Relaxed structures from a DFT study of CHF3 adsorbed on bare monoclinic ZrO2(-111)

They can include metastable forms and reference structures, such as a clean host or a free molecule. Learned potentials proposed many of the starting structures, and made any amorphous part.

A slab (CF3HO72Zr36), relaxed in r2SCAN+rVV10 with the first 36 atoms held:
113
Lattice="11.9703 0 0 -4.9808 11.1149 0 0 0 26" pbc="T T F"
O 8.003 3.232 5
O 2.352 6.937 5
O -3.298 10.642 5
O 10.682 0.442 5.446
O 5.032 4.147 5.446
O -0.619 7.852 5.446
O 4.436 0.532 5.537
O -1.214 4.237 5.537
O 5.106 7.942 5.537
O 8.232 0.659 5.926
Zr 9.528 2.347 5.899
O 2.582 4.364 5.926
Zr 3.877 6.052 5.899
O -3.069 8.069 5.926
Zr -1.773 9.757 5.899
O 1.8 2.027 6.142
O 8.12 5.732 6.142
O 2.47 9.437 6.142
Zr 3.832 2.599 6.155
Zr -1.819 6.304 6.155
Zr 4.501 10.009 6.155
Zr 6.307 0.128 6.431
Zr 0.589 0.353 6.428
Zr 0.657 3.833 6.431
Zr 6.909 4.058 6.428
Zr 6.976 7.538 6.431
Zr 1.258 7.763 6.428
O 5.876 2.143 6.948
O 0.226 5.848 6.948
O 6.546 9.553 6.948
O -0.562 2.257 7.149
O 5.758 5.962 7.149
O 0.108 9.667 7.149
O 8.593 3.098 7.498
O 2.943 6.803 7.498
O -2.708 10.508 7.498
O 3.776 2.952 8.138
O -1.874 6.666 8.139
O 4.444 10.368 8.138
O 6.694 0.215 8.511
O 1.044 3.92 8.509
O 7.363 7.625 8.513
O 0.241 0.303 8.738
O 6.562 4.006 8.739
O 0.911 7.713 8.738
Zr -0.111 5.774 9.049
Zr 5.543 2.066 9.05
Zr 6.209 9.481 9.057
O 4.25 0.472 9.206
O -1.403 4.179 9.191
O 4.921 7.88 9.206
Zr -0.281 2.291 9.284
Zr 6.044 5.996 9.288
Zr 0.394 9.702 9.29
Zr 8.617 3.61 9.517
Zr 2.967 7.314 9.518
Zr -2.684 11.01 9.516
O 9.742 1.725 9.61
O 4.087 5.425 9.595
O -1.558 9.131 9.605
Zr 8.454 0.123 9.763
Zr 2.802 3.837 9.751
Zr -2.854 7.538 9.762
O 1.778 1.889 10.068
O 8.101 5.599 10.07
O 2.448 9.302 10.074
O 7.298 1.977 10.301
O 1.644 5.682 10.296
O -3.999 9.39 10.3
O 4.567 2.944 10.67
O -1.088 6.643 10.673
O 5.219 10.348 10.665
O -0.241 2.838 11.299
O 6.057 6.48 11.31
O 0.419 10.215 11.311
O 8.906 3.646 11.656
O 3.252 7.339 11.653
O -2.397 11.056 11.664
O 8.118 0.052 11.873
O 2.465 3.755 11.852
O -3.192 7.467 11.864
Zr 1.447 1.839 12.331
Zr 7.686 2.071 12.38
Zr 7.751 5.55 12.38
Zr 2.034 5.767 12.377
Zr 2.102 9.247 12.378
Zr -3.62 9.482 12.394
O 0.201 0.185 12.576
Zr 4.511 3.299 12.653
O 6.545 3.872 12.674
Zr -1.141 7.008 12.654
O 0.891 7.573 12.655
Zr 5.168 10.703 12.668
O 6.419 8.936 12.821
O 5.758 1.537 12.891
Zr -1.188 3.555 12.898
O 0.118 5.236 12.912
Zr 5.13 7.256 12.903
Zr -0.513 10.958 12.911
O 9.554 1.683 13.276
O 3.901 5.36 13.274
O -1.727 9.062 13.257
O 3.3 1.753 13.361
O -2.338 5.454 13.358
O 3.972 9.142 13.36
O 0.334 2.626 13.804
O 6.66 6.381 13.806
O 1.009 10.072 13.808
H 0.262 1.058 15.075
F -3.913 10.3 15.07
F 5.896 10.669 15.098
C 0.116 0.06 15.503
F 0.123 0.032 16.823

A slab (CF3HO72Zr36), relaxed in r2SCAN+rVV10 with the first 36 atoms held:
113
Lattice="11.9703 0 0 -4.9808 11.1149 0 0 0 26" pbc="T T F"
O 8.003 3.232 5
O 2.352 6.937 5
O -3.298 10.642 5
O 10.682 0.442 5.446
O 5.032 4.147 5.446
O -0.619 7.852 5.446
O 4.436 0.532 5.537
O -1.214 4.237 5.537
O 5.106 7.942 5.537
O 8.232 0.659 5.926
Zr 9.528 2.347 5.899
O 2.582 4.364 5.926
Zr 3.877 6.052 5.899
O -3.069 8.069 5.926
Zr -1.773 9.757 5.899
O 1.8 2.027 6.142
O 8.12 5.732 6.142
O 2.47 9.437 6.142
Zr 3.832 2.599 6.155
Zr -1.819 6.304 6.155
Zr 4.501 10.009 6.155
Zr 6.307 0.128 6.431
Zr 0.589 0.353 6.428
Zr 0.657 3.833 6.431
Zr 6.909 4.058 6.428
Zr 6.976 7.538 6.431
Zr 1.258 7.763 6.428
O 5.876 2.143 6.948
O 0.226 5.848 6.948
O 6.546 9.553 6.948
O -0.562 2.257 7.149
O 5.758 5.962 7.149
O 0.108 9.667 7.149
O 8.593 3.098 7.498
O 2.943 6.803 7.498
O -2.708 10.508 7.498
O 3.774 2.958 8.138
O -1.875 6.657 8.138
O 4.446 10.371 8.139
O 6.693 0.215 8.513
O 1.044 3.92 8.511
O 7.363 7.625 8.509
O 0.241 0.303 8.738
O 6.561 4.008 8.738
O 0.911 7.711 8.738
Zr 6.209 9.479 9.049
Zr 5.539 2.071 9.057
Zr -0.107 5.771 9.05
O 4.252 0.47 9.207
O -1.4 4.177 9.207
O 4.917 7.884 9.191
Zr -0.276 2.292 9.29
Zr 6.039 5.996 9.284
Zr 0.394 9.701 9.289
Zr 8.617 3.6 9.516
Zr 2.967 7.315 9.517
Zr -2.684 11.018 9.518
O 9.743 1.721 9.605
O 4.091 5.43 9.609
O -1.563 9.13 9.595
Zr 8.447 0.128 9.762
Zr 2.804 3.828 9.763
Zr -2.849 7.541 9.751
O 1.779 1.892 10.074
O 8.099 5.594 10.068
O 2.451 9.304 10.07
O 7.302 1.98 10.3
O 1.648 5.682 10.301
O -4.006 9.387 10.296
O 4.55 2.938 10.666
O -1.083 6.649 10.67
O 5.232 10.348 10.673
O -0.251 2.804 11.311
O 6.079 6.542 11.298
O 0.407 10.184 11.31
O 8.903 3.646 11.664
O 3.255 7.35 11.656
O -2.399 11.044 11.654
O 8.109 0.057 11.863
O 2.468 3.757 11.873
O -3.185 7.46 11.852
Zr 7.767 5.544 12.331
Zr 1.433 1.836 12.378
Zr 7.681 2.072 12.394
Zr 2.036 5.776 12.38
Zr 2.101 9.255 12.381
Zr -3.617 9.472 12.377
O 6.522 3.889 12.579
O 0.222 0.163 12.656
Zr 4.499 3.293 12.669
Zr -1.139 7.004 12.653
O 0.894 7.577 12.675
Zr 5.179 10.713 12.654
O 5.749 1.526 12.821
Zr -1.182 3.548 12.911
O 0.107 5.242 12.89
Zr 5.132 7.26 12.898
O 6.437 8.941 12.911
Zr -0.521 10.961 12.903
O 9.574 1.652 13.257
O 3.904 5.388 13.276
O -1.75 9.065 13.274
O 3.303 1.732 13.36
O -2.35 5.458 13.361
O 3.982 9.158 13.358
O 0.34 2.662 13.808
O 6.655 6.332 13.803
O 1.01 10.086 13.806
F 7.383 2.883 15.074
F 5.224 3.262 15.098
H 6.588 4.759 15.08
C 6.437 3.762 15.506
F 6.44 3.733 16.826

A slab (CF3HO72Zr36), relaxed in r2SCAN+rVV10 with the first 36 atoms held:
113
Lattice="11.9703 0 0 -4.9808 11.1149 0 0 0 26" pbc="T T F"
O 8.003 3.232 5
O 2.352 6.937 5
O -3.298 10.642 5
O 10.682 0.442 5.446
O 5.032 4.147 5.446
O -0.619 7.852 5.446
O 4.436 0.532 5.537
O -1.214 4.237 5.537
O 5.106 7.942 5.537
O 8.232 0.659 5.926
Zr 9.528 2.347 5.899
O 2.582 4.364 5.926
Zr 3.877 6.052 5.899
O -3.069 8.069 5.926
Zr -1.773 9.757 5.899
O 1.8 2.027 6.142
O 8.12 5.732 6.142
O 2.47 9.437 6.142
Zr 3.832 2.599 6.155
Zr -1.819 6.304 6.155
Zr 4.501 10.009 6.155
Zr 6.307 0.128 6.431
Zr 0.589 0.353 6.428
Zr 0.657 3.833 6.431
Zr 6.909 4.058 6.428
Zr 6.976 7.538 6.431
Zr 1.258 7.763 6.428
O 5.876 2.143 6.948
O 0.226 5.848 6.948
O 6.546 9.553 6.948
O -0.562 2.257 7.149
O 5.758 5.962 7.149
O 0.108 9.667 7.149
O 8.593 3.098 7.498
O 2.943 6.803 7.498
O -2.708 10.508 7.498
O 3.777 2.956 8.136
O -1.875 6.666 8.138
O 4.446 10.37 8.136
O 6.692 0.217 8.511
O 1.044 3.921 8.508
O 7.366 7.626 8.512
O 0.241 0.3 8.74
O 6.561 4.008 8.738
O 0.91 7.715 8.738
Zr 5.542 2.068 9.049
Zr -0.11 5.775 9.047
Zr 6.214 9.477 9.051
O 4.249 0.472 9.204
O -1.403 4.178 9.187
O 4.921 7.881 9.192
Zr -0.28 2.292 9.284
Zr 6.044 5.998 9.289
Zr 0.391 9.704 9.297
Zr 8.619 3.61 9.519
Zr 2.968 7.318 9.516
Zr -2.683 11.01 9.521
O 9.745 1.72 9.615
O 4.092 5.428 9.604
O -1.561 9.132 9.609
Zr 2.802 3.84 9.748
Zr 8.448 0.126 9.754
Zr -2.854 7.537 9.763
O 1.78 1.89 10.063
O 8.1 5.596 10.072
O 2.448 9.304 10.069
O 7.297 1.98 10.298
O 1.647 5.689 10.292
O -4.001 9.389 10.307
O 4.565 2.942 10.665
O -1.09 6.64 10.668
O 5.215 10.329 10.661
O -0.24 2.846 11.297
O 6.072 6.521 11.308
O 0.42 10.222 11.319
O 8.912 3.64 11.66
O 3.262 7.348 11.653
O -2.387 11.06 11.678
O 2.468 3.765 11.843
O 8.116 0.057 11.857
O -3.197 7.462 11.861
Zr 1.442 1.844 12.325
Zr 7.688 2.068 12.377
Zr 7.76 5.55 12.379
Zr 2.04 5.773 12.373
Zr 2.11 9.25 12.372
Zr -3.608 9.479 12.396
O 0.199 0.187 12.54
Zr 4.511 3.309 12.645
O 6.543 3.876 12.648
Zr -1.135 7.007 12.649
O 0.899 7.576 12.645
Zr 5.181 10.717 12.639
O 5.76 1.544 12.906
Zr -1.173 3.551 12.91
O 0.128 5.237 12.917
Zr 5.141 7.266 12.909
O 6.441 8.964 12.915
Zr -0.502 10.959 12.94
O -1.7 9.034 13.22
O 9.56 1.664 13.273
O 3.908 5.369 13.271
O 3.296 1.778 13.359
O -2.334 5.451 13.359
O 3.986 9.16 13.354
O 0.351 2.625 13.801
O 6.66 6.37 13.806
O 1.03 10.071 13.813
F -3.595 10.37 15.024
H 1.909 1.177 15.349
F -1.54 10.974 15.437
C 2.144 0.169 15.691
F -3.047 11.114 16.984

A slab (CF3HO72Zr36), relaxed in r2SCAN+rVV10 with the first 36 atoms held:
113
Lattice="11.9703 0 0 -4.9808 11.1149 0 0 0 26" pbc="T T F"
O 8.003 3.232 5
O 2.352 6.937 5
O -3.298 10.642 5
O 10.682 0.442 5.446
O 5.032 4.147 5.446
O -0.619 7.852 5.446
O 4.436 0.532 5.537
O -1.214 4.237 5.537
O 5.106 7.942 5.537
O 8.232 0.659 5.926
Zr 9.528 2.347 5.899
O 2.582 4.364 5.926
Zr 3.877 6.052 5.899
O -3.069 8.069 5.926
Zr -1.773 9.757 5.899
O 1.8 2.027 6.142
O 8.12 5.732 6.142
O 2.47 9.437 6.142
Zr 3.832 2.599 6.155
Zr -1.819 6.304 6.155
Zr 4.501 10.009 6.155
Zr 6.307 0.128 6.431
Zr 0.589 0.353 6.428
Zr 0.657 3.833 6.431
Zr 6.909 4.058 6.428
Zr 6.976 7.538 6.431
Zr 1.258 7.763 6.428
O 5.876 2.143 6.948
O 0.226 5.848 6.948
O 6.546 9.553 6.948
O -0.562 2.257 7.149
O 5.758 5.962 7.149
O 0.108 9.667 7.149
O 8.593 3.098 7.498
O 2.943 6.803 7.498
O -2.708 10.508 7.498
O 3.775 2.957 8.138
O -1.874 6.658 8.139
O 4.444 10.369 8.138
O 6.693 0.214 8.512
O 1.043 3.922 8.51
O 7.363 7.625 8.51
O 0.24 0.302 8.737
O 6.56 4.007 8.739
O 0.912 7.712 8.737
Zr -0.108 5.771 9.05
Zr 6.208 9.478 9.049
Zr 5.541 2.07 9.055
O 4.252 0.47 9.21
O -1.4 4.178 9.206
O 4.917 7.883 9.194
Zr -0.277 2.291 9.289
Zr 6.042 5.996 9.29
Zr 0.393 9.697 9.286
Zr 8.616 3.604 9.52
Zr 2.968 7.316 9.519
Zr -2.685 11.018 9.514
O 9.743 1.72 9.606
O 4.091 5.429 9.612
O -1.564 9.13 9.596
Zr 8.447 0.128 9.761
Zr 2.801 3.829 9.761
Zr -2.851 7.536 9.756
O 1.78 1.892 10.069
O 8.1 5.594 10.071
O 2.45 9.304 10.075
O 7.301 1.978 10.297
O 1.647 5.684 10.301
O -4.007 9.386 10.296
O 4.55 2.937 10.666
O -1.08 6.653 10.671
O 5.23 10.348 10.671
O -0.243 2.809 11.307
O 6.074 6.537 11.303
O 0.409 10.177 11.31
O -2.403 11.047 11.648
O 8.911 3.639 11.665
O 3.248 7.355 11.661
O 8.106 0.056 11.865
O 2.469 3.756 11.869
O -3.184 7.461 11.858
Zr 1.435 1.841 12.377
Zr 7.689 2.071 12.389
Zr 7.753 5.547 12.367
Zr 2.038 5.777 12.38
Zr 2.1 9.257 12.392
Zr -3.622 9.472 12.375
O 6.526 3.88 12.568
O 0.224 0.167 12.652
Zr 4.507 3.301 12.661
Zr -1.139 7.002 12.654
O 0.895 7.583 12.699
Zr 5.181 10.715 12.651
O 5.746 1.528 12.832
Zr -1.18 3.551 12.905
O 0.111 5.244 12.882
Zr 5.135 7.258 12.908
O 6.433 8.947 12.909
Zr -0.539 10.957 12.879
O 9.594 1.648 13.242
O 3.903 5.377 13.273
O -1.75 9.078 13.274
O 3.309 1.73 13.365
O -2.34 5.457 13.36
O 3.975 9.167 13.368
O 0.345 2.665 13.806
O 6.651 6.349 13.802
O 1.004 10.119 13.82
F 7.417 2.406 14.966
F 5.363 3.136 15.185
H 5.87 1.18 15.342
C 6.227 2.177 15.597
F 6.426 2.344 16.89
